Relaxed structures: P63mc MgTe(11-20) on Pm-3m LaAlO3(100)

1 cell of MgTe(11-20) on 4 of LaAlO3(100), with [0001] along [010]; the film is strained by +1.5% and −4.3% in the plane and +1.7% along its normal. The learned potential PET-MAD placed the film on the substrate, for up to three pairs of terminations. DFT then relaxed up to 6 Å on each side of the interface, with the rest of the substrate held and the rest of the film rigid, and the same atoms of each slab alone.

The interface (20 Al, 20 La, 16 Mg, 60 O and 16 Te atoms), relaxed in r2SCAN+rVV10:
132
Lattice="7.5497 0 0 0 7.5497 0 0 0 50.4" pbc="T T F"
Al 5.663 1.917 7.014
O 0.111 2.016 6.96
O 3.663 2.019 6.959
O 0.109 5.532 6.96
O 3.662 5.53 6.959
Al 5.663 5.633 7.014
O 5.662 7.549 6.971
Al 1.887 1.713 7.119
O 5.663 3.774 7.06
Al 1.886 5.838 7.12
O 1.888 0 7.249
La 3.849 0.001 8.84
La 7.475 0.002 8.84
La 3.841 3.777 8.834
La 7.483 3.776 8.835
O 5.661 1.831 8.856
O 1.887 2.134 8.863
O 1.887 5.41 8.862
O 5.661 5.715 8.856
O 1.886 7.548 10.629
Al 1.888 1.913 10.746
O 3.782 1.868 10.744
O 7.543 1.874 10.744
O 5.661 3.774 10.714
Al 1.888 5.634 10.746
O 3.781 5.678 10.744
O 7.543 5.672 10.744
Al 5.662 1.879 10.765
Al 5.662 5.668 10.764
O 5.666 7.549 10.774
O 1.892 3.774 10.88
La 0 0 12.627
La 3.775 0 12.627
O 1.887 1.887 12.627
O 5.662 1.887 12.627
La 0 3.775 12.627
La 3.775 3.775 12.627
O 1.887 5.662 12.627
O 5.662 5.662 12.627
O 1.887 0 14.514
O 5.662 0 14.514
O 0 1.887 14.514
Al 1.887 1.887 14.514
O 3.775 1.887 14.514
Al 5.662 1.887 14.514
O 1.887 3.775 14.514
O 5.662 3.775 14.514
O 0 5.662 14.514
Al 1.887 5.662 14.514
O 3.775 5.662 14.514
Al 5.662 5.662 14.514
La 0 0 16.402
La 3.775 0 16.402
O 1.887 1.887 16.402
O 5.662 1.887 16.402
La 0 3.775 16.402
La 3.775 3.775 16.402
O 1.887 5.662 16.402
O 5.662 5.662 16.402
O 1.887 0 18.289
O 5.662 0 18.289
O 0 1.887 18.289
Al 1.887 1.887 18.289
O 3.775 1.887 18.289
Al 5.662 1.887 18.289
O 1.887 3.775 18.289
O 5.662 3.775 18.289
O 0 5.662 18.289
Al 1.887 5.662 18.289
O 3.775 5.662 18.289
Al 5.662 5.662 18.289
La 0.006 0.002 20.176
La 3.774 0 20.169
O 1.917 1.899 20.187
O 5.639 1.905 20.186
La 0.004 3.776 20.167
La 3.773 3.773 20.19
O 1.901 5.645 20.187
O 5.65 5.642 20.17
O 5.709 0.001 22.009
O 0.019 1.916 22.037
O 0.002 5.657 22.012
O 1.849 0.013 22.069
Al 1.891 1.887 22.107
O 3.768 1.871 22.141
Al 5.674 1.894 22.089
O 1.906 3.762 22.128
O 5.663 3.779 22.084
Al 1.89 5.67 22.101
O 3.778 5.739 22.065
Al 5.668 5.669 22.059
La 3.856 0.045 23.884
La 7.531 3.806 23.872
La 7.538 7.537 23.902
O 5.759 1.773 23.951
La 3.811 3.897 24.041
O 1.799 5.67 23.978
O 5.721 5.702 23.96
O 1.77 1.766 24.107
O 3.618 3.004 25.949
Mg 2.071 1.897 26.18
Te 7.365 3.122 27.008
Te 3.623 7.257 27.013
Mg 4.754 2.324 27.355
Te 7.45 6.744 29.155
Te 3.632 3.747 29.468
Mg 0.84 4.189 29.479
Mg 4.76 6.292 29.508
Mg 0.769 0.133 31.612
Te 3.599 0.029 31.684
Te 7.419 2.775 31.679
Mg 4.63 2.598 31.781
Mg 0.849 3.933 34.016
Te 3.645 3.889 34.017
Mg 4.625 6.47 34.017
Te 7.421 6.51 34.017
Te 3.645 0.114 36.333
Mg 0.849 0.159 36.332
Mg 4.625 2.695 36.333
Te 7.421 2.735 36.332
Mg 0.849 3.933 38.647
Te 3.645 3.889 38.648
Mg 4.625 6.47 38.648
Te 7.421 6.51 38.648
Mg 0.792 0.146 41.034
Te 3.626 0.086 40.959
Mg 4.566 2.707 41.037
Te 7.399 2.769 40.96
Mg 1.212 4.384 42.754
Mg 4.989 6.019 42.755
Te 3.749 3.728 43.469
Te 7.521 6.678 43.467

The strained slab of P63mc MgTe(11-20) alone (16 Mg and 16 Te atoms), relaxed in r2SCAN+rVV10:
32
Lattice="7.5497 0 0 0 7.5497 0 0 0 30.24" pbc="T T F"
Te 0.122 2.901 6.823
Te 3.9 7.495 6.826
Mg 1.373 0.613 7.553
Mg 5.147 2.234 7.56
Mg 0.95 3.938 9.245
Mg 4.73 6.448 9.243
Te 3.779 3.834 9.362
Te 0.008 6.556 9.354
Te 3.778 0.073 11.622
Te 0.003 2.762 11.623
Mg 0.981 0.171 11.688
Mg 4.757 2.662 11.692
Mg 0.954 3.927 13.965
Te 3.751 3.882 13.966
Mg 4.73 6.463 13.966
Te 7.527 6.503 13.965
Te 3.751 0.107 16.282
Mg 0.954 0.152 16.28
Mg 4.73 2.688 16.281
Te 7.527 2.729 16.281
Mg 0.954 3.927 18.596
Te 3.751 3.882 18.597
Mg 4.73 6.463 18.597
Te 7.527 6.503 18.597
Te 3.731 0.08 20.908
Te 7.504 2.762 20.908
Mg 0.897 0.14 20.983
Mg 4.671 2.7 20.986
Mg 1.317 4.377 22.703
Mg 5.094 6.013 22.704
Te 3.854 3.722 23.417
Te 0.076 6.671 23.415

The interface (20 Al, 20 La, 16 Mg, 60 O and 16 Te atoms), relaxed in r2SCAN+rVV10:
132
Lattice="7.5497 0 0 0 7.5497 0 0 0 50.4" pbc="T T F"
O 5.663 3.775 7.041
O 1.887 1.883 8.347
La 3.934 3.773 8.335
La 7.397 3.777 8.333
O 1.878 5.673 8.348
O 5.656 1.515 8.496
O 5.662 6.032 8.497
La 3.807 -0.001 8.615
La 7.521 7.549 8.615
O 5.663 3.773 10.127
O 1.889 0 10.313
O 0 1.873 10.328
Al 1.887 1.929 10.278
O 3.774 1.874 10.331
Al 1.886 5.62 10.278
O 0 5.674 10.333
O 3.774 5.673 10.328
Al 5.662 1.863 10.357
O 1.887 3.775 10.412
Al 5.662 5.685 10.357
O 5.662 7.548 10.619
La 3.739 0.002 12.25
O 1.886 1.855 12.227
O 5.664 2.01 12.229
La 0.015 3.777 12.22
La 3.756 3.777 12.218
O 5.661 5.537 12.228
O 1.888 5.694 12.227
La 0.033 0.003 12.251
O 1.887 0 14.115
O 5.662 0 14.115
O 0 1.887 14.115
Al 1.887 1.887 14.115
O 3.775 1.887 14.115
Al 5.662 1.887 14.115
O 1.887 3.775 14.115
O 5.662 3.775 14.115
O 0 5.662 14.115
Al 1.887 5.662 14.115
O 3.775 5.662 14.115
Al 5.662 5.662 14.115
La 0 0 16.003
La 3.775 0 16.003
O 1.887 1.887 16.003
O 5.662 1.887 16.003
La 0 3.775 16.003
La 3.775 3.775 16.003
O 1.887 5.662 16.003
O 5.662 5.662 16.003
O 1.887 0 17.89
O 5.662 0 17.89
O 0 1.887 17.89
Al 1.887 1.887 17.89
O 3.775 1.887 17.89
Al 5.662 1.887 17.89
O 1.887 3.775 17.89
O 5.662 3.775 17.89
O 0 5.662 17.89
Al 1.887 5.662 17.89
O 3.775 5.662 17.89
Al 5.662 5.662 17.89
La 0 0 19.778
La 3.775 0 19.778
O 1.887 1.887 19.778
O 5.662 1.887 19.778
La 0 3.775 19.778
La 3.775 3.775 19.778
O 1.887 5.662 19.778
O 5.662 5.662 19.778
Al 1.88 1.882 21.648
O 5.537 3.773 21.606
O 1.774 7.548 21.637
O 3.785 1.766 21.699
Al 5.67 1.91 21.684
O 7.541 2.009 21.656
O 1.989 3.776 21.659
O 7.548 5.545 21.668
Al 5.666 5.641 21.679
Al 1.886 5.668 21.658
O 3.781 5.781 21.68
O 5.771 0.004 21.769
O 1.853 1.879 23.513
La 3.741 3.775 23.512
La 0.027 0.001 23.552
La 0.057 3.808 23.61
O 5.695 5.481 23.605
O 1.887 5.666 23.551
La 3.73 7.526 23.611
O 5.723 2.088 23.668
Al 1.893 1.863 25.331
O 2.05 0.02 25.368
O 5.459 0.001 25.38
O 1.767 3.73 25.4
O 3.825 5.357 25.376
Al 5.637 5.79 25.436
O 7.537 5.965 25.392
Al 5.629 1.762 25.498
O 3.764 2.151 25.472
Al 1.917 5.671 25.465
O 0.041 1.537 25.566
Mg 0.273 7.465 26.804
Mg 3.367 3.76 26.853
Te 6.073 3.799 27.201
Te 1.897 5.724 28.184
Te 6.286 0.132 29.212
Te 2.55 2.309 29.234
Mg 7.389 2.687 29.49
Mg 3.573 7.366 29.523
Mg 3.506 3.702 31.54
Mg 7.345 6.466 31.561
Te 6.321 3.876 31.699
Te 2.575 6.298 31.862
Te 6.424 0.034 33.987
Mg 3.628 0.079 33.986
Mg 7.404 2.615 33.987
Te 2.65 2.655 33.987
Te 6.424 3.809 36.303
Mg 3.628 3.853 36.302
Te 2.65 6.43 36.302
Mg 7.404 6.39 36.302
Te 6.424 0.034 38.618
Mg 3.628 0.079 38.617
Mg 7.404 2.615 38.618
Te 2.65 2.655 38.618
Te 6.404 3.781 40.929
Te 2.628 6.464 40.93
Mg 3.57 3.841 41.004
Mg 7.344 6.402 41.007
Mg 3.99 0.529 42.724
Mg 0.217 2.164 42.725
Te 2.75 2.823 43.437
Te 6.527 7.423 43.439

The interface (20 Al, 20 La, 16 Mg, 60 O and 16 Te atoms), relaxed in r2SCAN+rVV10:
132
Lattice="7.5497 0 0 0 7.5497 0 0 0 50.4" pbc="T T F"
O 5.934 1.886 6.521
O 5.935 5.662 6.521
La 7.214 0.001 6.731
La 7.213 3.775 6.731
O 1.81 0 8.212
O 1.813 3.774 8.213
O 0.097 1.887 8.367
Al 5.506 1.888 8.364
O 0.097 5.66 8.366
Al 5.505 5.664 8.364
O 5.719 0 8.505
Al 1.943 1.887 8.55
O 5.716 3.775 8.504
Al 1.943 5.662 8.549
O 3.734 1.888 8.605
O 3.733 5.665 8.604
La 3.81 0.002 10.295
La 7.515 0.005 10.329
O 5.708 1.887 10.317
La 3.811 3.779 10.294
La 7.513 3.778 10.329
O 5.706 5.66 10.317
O 1.842 1.884 10.351
O 1.843 5.661 10.35
O 1.887 0 12.215
O 5.662 0 12.215
O 0 1.887 12.215
Al 1.887 1.887 12.215
O 3.775 1.887 12.215
Al 5.662 1.887 12.215
O 1.887 3.775 12.215
O 5.662 3.775 12.215
O 0 5.662 12.215
Al 1.887 5.662 12.215
O 3.775 5.662 12.215
Al 5.662 5.662 12.215
La 0 0 14.103
La 3.775 0 14.103
O 1.887 1.887 14.103
O 5.662 1.887 14.103
La 0 3.775 14.103
La 3.775 3.775 14.103
O 1.887 5.662 14.103
O 5.662 5.662 14.103
O 1.887 0 15.99
O 5.662 0 15.99
O 0 1.887 15.99
Al 1.887 1.887 15.99
O 3.775 1.887 15.99
Al 5.662 1.887 15.99
O 1.887 3.775 15.99
O 5.662 3.775 15.99
O 0 5.662 15.99
Al 1.887 5.662 15.99
O 3.775 5.662 15.99
Al 5.662 5.662 15.99
La 0 0 17.877
La 3.775 0 17.877
O 1.887 1.887 17.877
O 5.662 1.887 17.877
La 0 3.775 17.877
La 3.775 3.775 17.877
O 1.887 5.662 17.877
O 5.662 5.662 17.877
O 3.769 1.849 19.737
O 5.63 3.772 19.746
O 1.852 0 19.798
O 5.699 0.002 19.777
O 0.003 1.92 19.8
Al 1.888 1.891 19.771
Al 5.66 1.893 19.76
O 1.919 3.775 19.767
O 0.008 5.629 19.771
Al 1.883 5.659 19.768
O 3.771 5.699 19.753
Al 5.67 5.656 19.753
O 5.577 1.919 21.649
La 3.743 3.781 21.645
O 5.636 5.628 21.618
La 3.749 7.544 21.622
La 0.023 0.003 21.699
O 1.959 1.924 21.681
La 0.041 3.772 21.694
O 1.935 5.629 21.682
O 1.96 0.013 23.427
O 7.507 1.879 23.404
Al 5.728 5.645 23.412
O 7.51 5.671 23.402
Al 5.706 1.901 23.453
O 1.946 3.763 23.544
Al 1.749 1.875 23.616
O 3.903 5.636 23.603
Al 1.74 5.678 23.612
O 5.565 0.001 23.655
O 3.844 1.907 23.726
O 5.588 3.771 23.779
La 3.566 7.514 25.212
La 3.48 3.815 25.284
O 2.202 5.739 25.392
O 2.034 1.814 25.544
Mg 0.951 1.807 27.104
Te 5.915 0.901 27.412
Te 1.156 4.361 27.978
Mg 6.641 5.962 28.249
Te 2.199 0.744 29.643
Mg 4.813 1.718 29.845
Te 4.934 4.54 29.878
Mg 2.386 5.544 30.06
Mg 1.132 1.666 32.085
Te 6.046 0.739 32.152
Mg 6.125 5.482 32.223
Te 1.143 4.47 32.282
Te 2.291 0.744 34.512
Mg 4.872 1.724 34.511
Te 4.912 4.52 34.511
Mg 2.335 5.497 34.511
Te 6.065 0.744 36.827
Mg 1.097 1.724 36.827
Te 1.137 4.52 36.827
Mg 6.11 5.497 36.826
Te 2.291 0.744 39.143
Mg 4.872 1.724 39.143
Te 4.912 4.52 39.143
Mg 2.335 5.497 39.142
Te 6.038 0.724 41.454
Mg 1.109 1.664 41.532
Te 1.171 4.497 41.454
Mg 6.098 5.44 41.529
Mg 4.421 2.087 43.249
Mg 2.786 5.86 43.248
Te 2.13 0.847 43.963
Te 5.08 4.619 43.961
